Relaxed structures: BaSr3Sb2O

Films of BaSr3Sb2O with (100) faces were cut to different thicknesses. Each has the bulk's composition, and bare surfaces. Indices refer to the conventional cell of the ordered crystal (I4mm). The in-plane lattice was held at the bulk's, and all atoms relaxed.

The (100) surface of BaSr3Sb2O (I4mm), 5.0 Å film, relaxed in r2SCAN:
14
Lattice="5.0212 0 0 0 17.82 0 0 0 15.4799" pbc="T T F"
Ba 2.511 8.157 5.334
Sr 0 12.694 5.864
O 2.511 13.116 6.179
Sb 2.511 5.045 6.528
Sb 0 9.61 6.991
Sr 0 2.8 7.286
Sr 2.511 15.214 7.304
Sr 0 6.304 8.176
Sr 2.511 11.71 8.194
Sb 2.511 0.7 8.488
Sb 0 13.955 8.952
O 0 4.206 9.301
Sr 2.511 3.784 9.616
Ba 0 17.067 10.146

The (100) surface of BaSr3Sb2O (I4mm), 5.0 Å film, relaxed in PBEsol:
14
Lattice="4.9604 0 0 0 17.6088 0 0 0 15.4799" pbc="T T F"
Ba 2.48 8.074 5.401
Sr 0 12.516 5.863
O 2.48 12.939 6.181
Sb 2.48 5.002 6.579
Sb 0 9.494 7.051
Sr 2.48 15.042 7.243
Sr 0 2.78 7.276
Sr 0 6.238 8.237
Sr 2.48 11.584 8.204
Sb 2.48 0.69 8.429
Sb 0 13.806 8.901
O 0 4.134 9.299
Sr 2.48 3.711 9.617
Ba 0 16.879 10.079

The (100) surface of BaSr3Sb2O (I4mm), 7.4 Å film, relaxed in r2SCAN:
21
Lattice="5.0212 0 0 0 17.82 0 0 0 17.9599" pbc="T T F"
Sr 0 3.075 6.265
Sr 0 12.285 6.395
Sb 2.511 0.651 6.532
Sb 2.511 5.378 6.59
O 2.511 12.759 6.578
Ba 2.511 8.579 6.659
Sr 2.511 15.185 6.829
Ba 0 0.276 8.98
Sr 2.511 3.032 8.98
O 0 3.12 8.98
Sr 0 5.659 8.98
Sb 0 9.738 8.98
Sr 2.511 12.135 8.98
Sb 0 14.483 8.98
Sr 2.511 15.185 11.131
Ba 2.511 8.579 11.301
Sb 2.511 0.651 11.428
Sb 2.511 5.378 11.37
O 2.511 12.759 11.382
Sr 0 12.285 11.565
Sr 0 3.075 11.695

The (100) surface of BaSr3Sb2O (I4mm), 7.4 Å film, relaxed in PBEsol:
21
Lattice="4.9604 0 0 0 17.6088 0 0 0 17.9599" pbc="T T F"
Sr 0 3.057 6.324
Sr 0 12.116 6.393
Sb 2.48 0.647 6.603
Sb 2.48 5.331 6.616
O 2.48 12.578 6.596
Ba 2.48 8.517 6.697
Sr 2.48 14.973 6.842
Ba 0 0.256 8.98
Sr 2.48 3.023 8.98
O 0 3.107 8.98
Sr 0 5.645 8.98
Sb 0 9.599 8.98
Sr 2.48 11.967 8.98
Sb 0 14.285 8.98
Sr 2.48 14.973 11.118
Sb 2.48 5.331 11.344
Ba 2.48 8.517 11.263
Sb 2.48 0.647 11.357
O 2.48 12.578 11.364
Sr 0 3.057 11.636
Sr 0 12.116 11.566

The (100) surface of BaSr3Sb2O (I4mm), 9.9 Å film, relaxed in r2SCAN:
28
Lattice="5.0212 0 0 0 17.82 0 0 0 20.4398" pbc="T T F"
Sr 0 12.445 6.233
O 2.511 12.895 6.336
Ba 2.511 8.491 6.363
Sr 0 2.956 6.477
Sb 2.511 5.311 6.747
Sb 2.511 0.686 6.917
Sr 2.511 15.265 6.882
Sb 0 9.733 8.335
Sr 2.511 12.096 8.726
Sr 0 5.794 8.95
Sb 0 14.457 8.903
Sr 2.511 3.071 9.137
Ba 0 0.128 9.243
O 0 3.213 9.208
Ba 2.511 9.038 11.197
O 2.511 12.123 11.232
Sr 0 11.981 11.303
Sb 2.511 5.547 11.537
Sr 2.511 14.704 11.49
Sr 0 3.186 11.714
Sb 2.511 0.823 12.105
Sb 0 9.596 13.523
Sr 0 6.355 13.558
Sb 0 14.221 13.693
Sr 2.511 11.866 13.962
O 0 3.985 14.104
Ba 0 17.401 14.076
Sr 2.511 3.535 14.207

The (100) surface of BaSr3Sb2O (I4mm), 9.9 Å film, relaxed in PBEsol:
28
Lattice="4.9604 0 0 0 17.6088 0 0 0 20.4398" pbc="T T F"
Sr 0 12.269 6.25
Ba 2.48 8.41 6.415
O 2.48 12.728 6.361
Sr 0 2.94 6.566
Sb 2.48 5.267 6.825
Sr 2.48 15.076 6.881
Sb 2.48 0.684 6.98
Sb 0 9.603 8.377
Sr 2.48 11.946 8.73
Sb 0 14.276 8.887
Sr 0 5.75 9.002
Sr 2.48 3.033 9.177
O 0 3.193 9.221
Ba 0 0.107 9.268
Ba 2.48 8.911 11.171
O 2.48 11.997 11.219
Sr 0 11.837 11.263
Sr 2.48 14.554 11.438
Sb 2.48 5.471 11.553
Sr 0 3.141 11.71
Sb 2.48 0.798 12.063
Sb 0 9.488 13.46
Sr 0 6.271 13.558
Sb 0 14.071 13.615
Sr 2.48 11.745 13.874
Ba 0 17.214 14.025
O 0 3.923 14.079
Sr 2.48 3.464 14.19

The (100) surface of BaSr3Sb2O (I4mm), 12.4 Å film, relaxed in r2SCAN:
35
Lattice="5.0212 0 0 0 17.82 0 0 0 22.9197" pbc="T T F"
Sr 0 3.056 6.204
Sr 0 12.356 6.42
Sb 2.511 0.68 6.488
Sb 2.511 5.414 6.571
Ba 2.511 8.595 6.582
O 2.511 12.808 6.554
Sr 2.511 15.232 6.91
Sb 0 9.713 8.784
Ba 0 0.202 8.918
Sr 2.511 3.043 8.871
O 0 3.204 8.907
Sr 0 5.752 8.891
Sr 2.511 12.118 8.943
Sb 0 14.47 9.028
Sb 2.511 0.686 11.46
Sr 0 3.093 11.46
Sb 2.511 5.46 11.46
Ba 2.511 8.825 11.46
Sr 0 12.101 11.46
O 2.511 12.316 11.46
Sr 2.511 15.047 11.46
Sb 0 14.47 13.891
Ba 0 0.202 14.002
Sr 2.511 3.043 14.049
O 0 3.204 14.013
Sr 0 5.752 14.029
Sr 2.511 12.118 13.976
Sb 0 9.713 14.136
Sr 2.511 15.232 16.01
Sb 2.511 5.414 16.348
Ba 2.511 8.595 16.338
Sb 2.511 0.68 16.432
O 2.511 12.808 16.365
Sr 0 12.356 16.5
Sr 0 3.056 16.716

The (100) surface of BaSr3Sb2O (I4mm), 12.4 Å film, relaxed in PBEsol:
35
Lattice="4.9604 0 0 0 17.6088 0 0 0 22.9197" pbc="T T F"
Sr 0 3.027 6.288
Sr 0 12.195 6.466
Sb 2.48 0.686 6.559
Sb 2.48 5.359 6.634
Ba 2.48 8.51 6.646
O 2.48 12.656 6.601
Sr 2.48 15.049 6.957
Sb 0 9.581 8.829
Sr 2.48 3.009 8.911
O 0 3.175 8.93
Sr 0 5.706 8.934
Ba 0 0.188 8.952
Sr 2.48 11.964 8.968
Sb 0 14.288 9.055
Sb 2.48 0.67 11.46
Sr 0 3.053 11.46
Sb 2.48 5.396 11.46
Ba 2.48 8.72 11.46
Sr 0 11.942 11.46
O 2.48 12.19 11.46
Sr 2.48 14.847 11.46
Sb 0 14.288 13.865
Ba 0 0.188 13.968
Sr 2.48 3.009 14.009
O 0 3.175 13.99
Sr 0 5.706 13.986
Sr 2.48 11.964 13.952
Sb 0 9.581 14.091
Sr 2.48 15.049 15.963
Sb 2.48 5.359 16.286
Ba 2.48 8.51 16.273
O 2.48 12.656 16.319
Sb 2.48 0.686 16.361
Sr 0 12.195 16.454
Sr 0 3.027 16.632
